Relaxed structures: R-3m Sr3P2O8(01-12) on P63mc AlN(11-20)

2 cells of Sr3P2O8(01-12) on 3 of AlN(11-20), with [2-1-10] along [1-100]; the film is strained by +2.5% and +0.2% in the plane and −0.8% along its normal. The learned potential PET-MAD placed the film on the substrate, for up to three pairs of terminations. DFT then relaxed up to 6 Å on each side of the interface, with the rest of the substrate held and the rest of the film rigid, and the same atoms of each slab alone.

The interface (72 Al, 72 N, 80 O, 20 P and 30 Sr atoms), relaxed in r2SCAN+rVV10:
274
Lattice="0 5.3721 0 -14.9154 0 0 0 0 53.76" pbc="T T F"
N -11.808 0.896 7.229
N -6.837 0.896 7.229
N -1.865 0.896 7.229
N -14.293 4.478 7.23
N -9.321 4.478 7.23
N -4.349 4.478 7.23
Al -10.046 0.734 7.401
Al -5.074 0.734 7.401
Al -0.102 0.734 7.401
Al -12.53 4.64 7.397
Al -7.559 4.64 7.397
Al -2.587 4.64 7.397
Al -12.428 1.804 8.713
Al -7.456 1.804 8.713
Al -2.484 1.804 8.713
N -11.838 3.582 8.748
Al -9.943 3.568 8.712
N -6.867 3.582 8.748
Al -4.971 3.568 8.712
N -1.895 3.582 8.748
Al 0.001 3.568 8.712
N -14.324 1.79 8.75
N -9.353 1.79 8.75
N -4.381 1.79 8.75
N -11.853 0.905 10.305
Al -9.953 0.891 10.324
N -6.881 0.905 10.305
Al -4.981 0.891 10.324
N -1.909 0.905 10.305
Al -0.009 0.891 10.324
N -14.338 4.468 10.305
Al -12.438 4.482 10.323
N -9.366 4.468 10.305
Al -7.466 4.482 10.323
N -4.395 4.468 10.305
Al -2.494 4.482 10.323
N -14.333 1.79 11.858
Al -12.438 1.794 11.86
N -9.361 1.79 11.858
Al -7.466 1.794 11.86
N -4.39 1.79 11.858
Al -2.494 1.794 11.86
N -11.848 3.582 11.857
Al -9.952 3.579 11.859
N -6.876 3.582 11.857
Al -4.98 3.579 11.859
N -1.904 3.582 11.857
Al -0.009 3.579 11.859
N -11.849 0.895 13.406
Al -9.952 0.895 13.406
N -6.878 0.895 13.406
Al -4.98 0.895 13.406
N -1.906 0.895 13.406
Al -0.008 0.895 13.406
N -14.335 4.477 13.406
Al -12.438 4.477 13.406
N -9.364 4.477 13.406
Al -7.466 4.477 13.406
N -4.392 4.477 13.406
Al -2.494 4.477 13.406
N -14.335 1.791 14.957
Al -12.438 1.791 14.957
N -9.364 1.791 14.957
Al -7.466 1.791 14.957
N -4.392 1.791 14.957
Al -2.494 1.791 14.957
N -11.849 3.581 14.957
Al -9.952 3.581 14.957
N -6.878 3.581 14.957
Al -4.98 3.581 14.957
N -1.906 3.581 14.957
Al -0.008 3.581 14.957
N -11.849 0.895 16.508
Al -9.952 0.895 16.508
N -6.878 0.895 16.508
Al -4.98 0.895 16.508
N -1.906 0.895 16.508
Al -0.008 0.895 16.508
N -14.335 4.477 16.508
Al -12.438 4.477 16.508
N -9.364 4.477 16.508
Al -7.466 4.477 16.508
N -4.392 4.477 16.508
Al -2.494 4.477 16.508
N -14.335 1.791 18.059
Al -12.438 1.791 18.059
N -9.364 1.791 18.059
Al -7.466 1.791 18.059
N -4.392 1.791 18.059
Al -2.494 1.791 18.059
N -11.849 3.581 18.059
Al -9.952 3.581 18.059
N -6.878 3.581 18.059
Al -4.98 3.581 18.059
N -1.906 3.581 18.059
Al -0.008 3.581 18.059
N -11.846 0.913 19.629
Al -9.949 0.894 19.612
N -6.886 0.893 19.621
Al -4.991 0.879 19.609
N -1.899 0.894 19.591
Al 0 0.901 19.61
N -14.344 4.479 19.621
Al -12.449 4.493 19.609
N -9.357 4.478 19.591
Al -7.458 4.471 19.61
N -4.388 4.459 19.629
Al -2.491 4.478 19.612
N -14.326 1.801 21.141
Al -2.503 1.802 21.099
Al -9.96 3.57 21.099
N -6.868 3.571 21.141
N -4.398 1.737 21.169
Al -12.439 1.836 21.179
N -9.372 1.774 21.181
Al -7.455 1.781 21.201
Al -4.981 3.536 21.179
Al -14.913 3.591 21.201
N -11.856 3.635 21.169
N -1.914 3.598 21.181
N -1.879 0.935 22.65
N -9.337 4.438 22.65
Al -9.949 0.827 22.733
Al -4.986 0.793 22.747
Al -14.902 0.918 22.725
Al -7.444 4.455 22.725
Al -2.491 4.545 22.733
Al -12.444 4.579 22.747
N -6.879 0.875 22.775
N -11.852 0.999 22.804
N -4.394 4.373 22.804
N -14.337 4.497 22.774
Al -2.547 2.094 23.9
Al -10.005 3.278 23.9
N -4.252 1.639 24.208
N -14.39 1.846 24.178
Al -12.601 2.099 24.216
Al -5.143 3.273 24.216
N -6.932 3.526 24.179
N -11.71 3.733 24.207
N -9.38 1.637 24.321
Al -7.538 1.827 24.323
Al -0.08 3.545 24.323
N -1.922 3.735 24.322
O -6.853 1.529 26.034
O -14.311 3.843 26.034
Sr -10.852 0.117 26.067
O -12.376 2.064 26.121
O -4.918 3.308 26.121
Sr -3.394 5.255 26.067
P -5.784 2.275 26.91
P -13.241 3.097 26.91
O -5.04 1.093 27.572
O -12.496 4.278 27.572
O -2.213 1.508 27.793
O -9.67 3.862 27.794
Sr -0.166 0.112 27.905
O -9.752 1.294 27.934
O -2.293 4.076 27.935
Sr -7.624 5.261 27.905
O -13.91 2.276 28.006
O -6.453 3.096 28.007
P -9.705 2.627 28.72
P -2.247 2.743 28.72
Sr -3.786 0.072 29.619
O -11.001 2.668 29.595
O -3.544 2.702 29.594
Sr -11.243 5.299 29.619
O -8.514 2.635 29.684
O -1.057 2.731 29.684
O -6.57 0.008 30.157
O -14.028 5.363 30.157
Sr -13.544 2.687 30.387
Sr -6.087 2.686 30.387
O -1.605 0.02 30.684
O -9.062 5.343 30.684
P -0.201 0 31.282
P -7.659 5.37 31.282
O -11.845 1.273 31.945
O -4.388 1.273 31.945
O -11.822 4.118 31.945
O -4.364 4.118 31.945
Sr -9.649 2.685 32.05
Sr -2.192 2.685 32.05
O -7.471 1.263 32.159
O -0.013 1.263 32.159
O -7.463 4.11 32.162
O -0.006 4.11 32.162
P -11.668 0.01 32.827
P -4.21 0.01 32.827
O -10.277 0.005 33.474
O -2.819 0.005 33.474
Sr -13.313 2.688 33.78
Sr -5.855 2.688 33.78
O -12.775 0.016 33.905
O -5.317 0.016 33.905
O -8.556 2.672 34.369
O -1.098 2.672 34.369
Sr -8.02 0.006 34.496
Sr -0.562 0.006 34.496
O -11.055 2.7 34.806
O -3.598 2.7 34.806
P -9.663 2.686 35.45
P -2.205 2.686 35.45
O -13.85 1.432 36.116
O -6.392 1.432 36.116
O -13.873 3.959 36.117
O -6.416 3.959 36.117
Sr -11.677 5.371 36.221
Sr -4.22 5.371 36.221
O -9.491 1.424 36.333
O -2.034 1.424 36.333
O -9.499 3.949 36.33
O -2.041 3.949 36.33
P -13.696 2.696 36.998
P -6.238 2.696 36.998
O -12.305 2.691 37.646
O -4.847 2.691 37.646
Sr -7.883 0.002 37.951
Sr -0.425 0.002 37.951
O -14.803 2.702 38.076
O -7.345 2.702 38.076
O -10.584 5.359 38.541
O -3.126 5.359 38.541
Sr -10.048 2.692 38.668
Sr -2.59 2.692 38.668
O -13.083 0.014 38.977
O -5.625 0.014 38.977
P -11.69 0 39.621
P -4.233 0 39.621
O -8.443 1.273 40.288
O -0.986 1.273 40.288
O -8.42 4.118 40.288
O -0.962 4.118 40.288
Sr -13.705 2.685 40.393
Sr -6.247 2.685 40.393
O -11.527 1.263 40.501
O -4.069 1.263 40.501
O -11.519 4.11 40.505
O -4.061 4.11 40.505
P -8.266 0.01 41.169
P -0.808 0.01 41.169
O -14.341 0.015 41.827
O -6.883 0.015 41.827
Sr -9.893 2.678 42.227
Sr -2.435 2.678 42.227
O -9.37 0.018 42.258
O -1.913 0.018 42.258
O -12.581 2.633 42.721
O -5.123 2.633 42.721
Sr -12.092 5.337 42.751
Sr -4.634 5.337 42.751
O -7.605 2.724 43.196
O -0.147 2.724 43.196
P -13.663 2.701 43.847
P -6.205 2.701 43.847
O -10.552 4.045 44.399
O -3.094 4.045 44.399
Sr -8.178 5.272 44.47
Sr -0.72 5.272 44.47
O -13.45 4.021 44.618
O -5.993 4.021 44.618
O -13.502 1.411 44.69
O -6.044 1.411 44.69
O -10.175 1.561 44.789
O -2.718 1.561 44.789
P -10.196 2.965 45.507
P -2.738 2.965 45.507
O -8.832 3.382 46.029
O -1.374 3.382 46.029
Sr -11.897 0.146 46.061
Sr -4.439 0.146 46.061
O -11.312 2.95 46.561
O -3.854 2.95 46.561

The strained slab of R-3m Sr3P2O8(01-12) alone (80 O, 20 P and 30 Sr atoms), relaxed in r2SCAN+rVV10:
130
Lattice="0 5.3721 0 -14.9154 0 0 0 0 34.56" pbc="T T F"
O -4.606 2.459 6.94
O -12.062 2.909 6.939
Sr -11.492 0.172 7.417
Sr -4.035 5.196 7.418
O -7.07 1.984 7.47
O -14.526 3.385 7.469
P -5.713 2.413 8
P -13.169 2.955 7.999
O -13.202 1.561 8.735
O -5.745 3.807 8.735
O -9.961 1.409 8.84
O -2.503 3.959 8.841
O -2.369 1.352 8.864
O -9.826 4.017 8.865
Sr -7.735 0.124 9.057
O -5.334 1.323 9.09
O -12.791 4.045 9.09
Sr -0.278 5.244 9.057
P -9.698 2.7 9.657
P -2.241 2.668 9.657
O -8.293 2.601 10.293
O -0.835 2.766 10.292
Sr -3.797 0.038 10.742
Sr -11.255 5.332 10.741
O -10.771 2.704 10.792
O -3.313 2.663 10.792
O -13.974 0.013 11.254
Sr -13.464 2.676 11.271
Sr -6.006 2.694 11.271
O -6.516 5.357 11.254
O -1.546 0.004 11.666
O -9.003 5.357 11.666
P -0.166 0.001 12.34
P -7.624 5.368 12.34
O -11.853 1.272 13.002
O -4.396 1.272 13.002
O -11.83 4.118 13.001
O -4.372 4.118 13.001
Sr -9.657 2.684 13.106
Sr -2.2 2.684 13.106
O -7.479 1.263 13.215
O -0.021 1.263 13.215
O -7.471 4.109 13.219
O -0.014 4.109 13.219
P -11.676 0.01 13.883
P -4.218 0.01 13.883
O -10.285 0.005 14.531
O -2.827 0.005 14.531
Sr -13.321 2.687 14.836
Sr -5.863 2.687 14.836
O -12.783 0.015 14.962
O -5.325 0.015 14.962
O -8.564 2.672 15.426
O -1.106 2.672 15.426
Sr -8.028 0.006 15.553
Sr -0.571 0.006 15.553
O -11.063 2.7 15.862
O -3.606 2.7 15.862
P -9.671 2.685 16.506
P -2.213 2.685 16.506
O -13.858 1.432 17.173
O -6.4 1.432 17.173
O -13.881 3.958 17.173
O -6.424 3.958 17.173
Sr -11.685 5.37 17.278
Sr -4.228 5.37 17.278
O -9.499 1.423 17.39
O -2.042 1.423 17.39
O -9.507 3.949 17.387
O -2.049 3.949 17.387
P -13.704 2.696 18.055
P -6.246 2.696 18.055
O -12.313 2.691 18.703
O -4.855 2.691 18.703
Sr -7.891 0.001 19.008
Sr -0.433 0.001 19.008
O -14.811 2.701 19.133
O -7.353 2.701 19.133
O -10.592 5.358 19.597
O -3.134 5.358 19.597
Sr -10.056 2.692 19.724
Sr -2.598 2.692 19.724
O -13.091 0.014 20.034
O -5.633 0.014 20.034
P -11.698 5.371 20.678
P -4.241 5.371 20.678
O -8.451 1.272 21.345
O -0.994 1.272 21.345
O -8.428 4.118 21.344
O -0.97 4.118 21.344
Sr -13.713 2.684 21.449
Sr -6.255 2.684 21.449
O -11.535 1.263 21.558
O -4.077 1.263 21.558
O -11.527 4.109 21.561
O -4.069 4.109 21.561
P -8.274 0.01 22.226
P -0.816 0.01 22.226
O -14.349 0.015 22.884
O -6.891 0.015 22.884
O -9.378 0.017 23.315
O -1.921 0.017 23.315
Sr -9.901 2.678 23.283
Sr -2.443 2.678 23.283
O -12.589 2.632 23.777
O -5.131 2.632 23.777
Sr -12.1 5.336 23.808
Sr -4.642 5.336 23.808
O -7.613 2.724 24.253
O -0.155 2.724 24.253
P -13.671 2.701 24.904
P -6.213 2.701 24.904
O -10.56 4.045 25.456
O -3.102 4.045 25.456
Sr -8.186 5.272 25.526
Sr -0.728 5.272 25.526
O -13.51 1.411 25.747
O -6.052 1.411 25.747
O -13.458 4.021 25.675
O -6.001 4.021 25.675
O -10.184 1.56 25.846
O -2.726 1.56 25.846
P -10.204 2.964 26.564
P -2.746 2.964 26.564
Sr -11.905 0.145 27.117
Sr -4.447 0.145 27.117
O -8.84 3.382 27.086
O -1.382 3.382 27.086
O -11.32 2.949 27.617
O -3.862 2.949 27.617
